Relaxed structures: In0.9375Ga0.0625As/In0.5Al0.5As0.25P0.75 on In0.625Al0.375As(001)

Each layer is strained to the substrate's lattice, and an alloy is one quasirandom cell.

Bulk In0.5Al0.5As0.25P0.75, strained in its (001) plane (8 Al, 4 As, 8 In and 12 P atoms), relaxed in r2SCAN+rVV10:
32
Lattice="8.3835 0 0 0 8.3835 0 0 0 10.9588" pbc="T T T"
Al 8.35 4.228 0.726
In 8.341 8.341 0.744
Al 4.22 4.226 0.807
Al 4.225 8.346 0.829
P 2.078 4.312 1.958
P 6.306 4.198 2.066
P 2.185 8.267 2.072
P 6.193 8.375 2.181
Al 6.304 2.118 3.345
In 2.091 2.131 3.352
Al 2.12 6.254 3.366
Al 6.269 6.261 3.368
P 8.379 6.296 4.543
P 8.269 2.085 4.664
P 4.203 6.184 4.657
As 4.316 2.194 4.785
In 8.304 4.231 6.046
Al 4.27 4.275 6.104
In 4.228 8.302 6.146
In 8.344 8.342 6.084
As 2.183 4.201 7.402
P 6.196 4.318 7.526
P 2.072 8.378 7.518
P 6.311 8.272 7.638
In 6.291 2.134 8.932
Al 6.31 6.262 8.932
In 2.086 2.094 8.957
In 2.078 6.29 8.969
P 8.266 6.175 10.297
P 8.375 2.2 10.41
As 4.311 6.293 10.397
As 4.195 2.088 10.518

A superlattice of the two layers (14 Al, 29 As, 1 Ga, 33 In and 19 P atoms), relaxed in r2SCAN:
96
Lattice="8.3835 0 0 0 8.3835 0 0 0 35.0573" pbc="T T T"
In 8.364 4.212 0.689
In 4.194 8.321 0.716
In 8.364 8.363 0.684
In 4.193 4.257 0.758
As 2.079 0.003 2.268
As 2.069 4.188 2.284
As 6.299 4.215 2.301
As 6.289 8.36 2.284
In 6.285 2.091 3.837
In 2.077 6.292 3.844
In 2.091 2.091 3.874
In 6.298 6.292 3.877
As 4.21 2.095 5.441
As 8.359 2.094 5.444
As 0.004 6.29 5.437
As 4.181 6.288 5.411
In 4.213 4.21 7.005
In 8.359 4.204 7.013
In 4.213 8.365 7.004
In 8.359 8.372 7.013
As 2.096 0.003 8.538
As 2.096 4.189 8.542
As 6.285 4.288 8.634
As 6.286 8.286 8.63
In 2.095 2.093 10.103
In 6.291 2.093 10.102
In 2.094 6.29 10.101
Ga 6.29 6.29 10.101
As 4.291 6.298 11.564
As 8.285 6.291 11.577
As 0.002 2.092 11.669
As 4.192 2.084 11.656
In 4.214 4.212 13.163
In 8.366 4.213 13.199
In 4.215 8.362 13.204
In 8.367 8.361 13.21
As 2.118 4.209 14.731
As 6.289 0.011 14.805
As 6.271 4.179 14.768
As 2.103 8.365 14.769
In 2.126 2.112 16.321
In 2.132 6.27 16.346
In 6.264 6.271 16.327
In 6.269 2.111 16.377
As 0.022 2.192 17.899
As 8.378 6.184 17.854
As 4.181 2.09 17.986
As 4.212 6.289 17.96
Al 4.207 4.204 19.305
Al 8.38 4.213 19.303
Al 4.205 8.365 19.326
In 8.382 8.356 19.32
P 2.103 4.291 20.532
P 6.294 4.193 20.592
P 2.216 8.281 20.653
P 6.181 8.376 20.695
Al 6.298 2.112 21.891
Al 2.138 6.252 21.926
Al 6.262 6.263 21.906
In 2.11 2.128 21.951
P 8.378 6.295 23.094
P 8.262 2.083 23.225
P 4.214 6.183 23.232
As 4.336 2.192 23.372
In 8.301 4.233 24.616
Al 4.279 4.278 24.686
In 4.231 8.299 24.732
In 8.341 8.338 24.658
As 2.184 4.202 25.983
P 6.198 4.32 26.114
P 2.07 8.377 26.107
P 6.314 8.271 26.231
In 6.286 2.137 27.533
Al 6.309 6.261 27.527
In 2.088 2.099 27.555
In 2.082 6.287 27.567
P 8.263 6.169 28.893
P 8.372 2.21 29.012
As 4.314 6.293 29.009
As 4.195 2.091 29.136
Al 8.344 4.233 30.303
In 8.33 8.34 30.289
Al 4.22 4.232 30.397
Al 4.229 8.343 30.415
P 2.069 4.324 31.544
P 2.161 8.258 31.625
P 6.307 4.205 31.673
P 6.212 8.374 31.769
In 2.058 2.118 32.903
Al 6.32 2.117 32.952
Al 2.093 6.271 32.957
Al 6.282 6.269 32.99
P 0.002 6.286 34.215
P 4.179 6.266 34.227
As 4.278 2.117 34.315
P 8.285 2.098 34.293
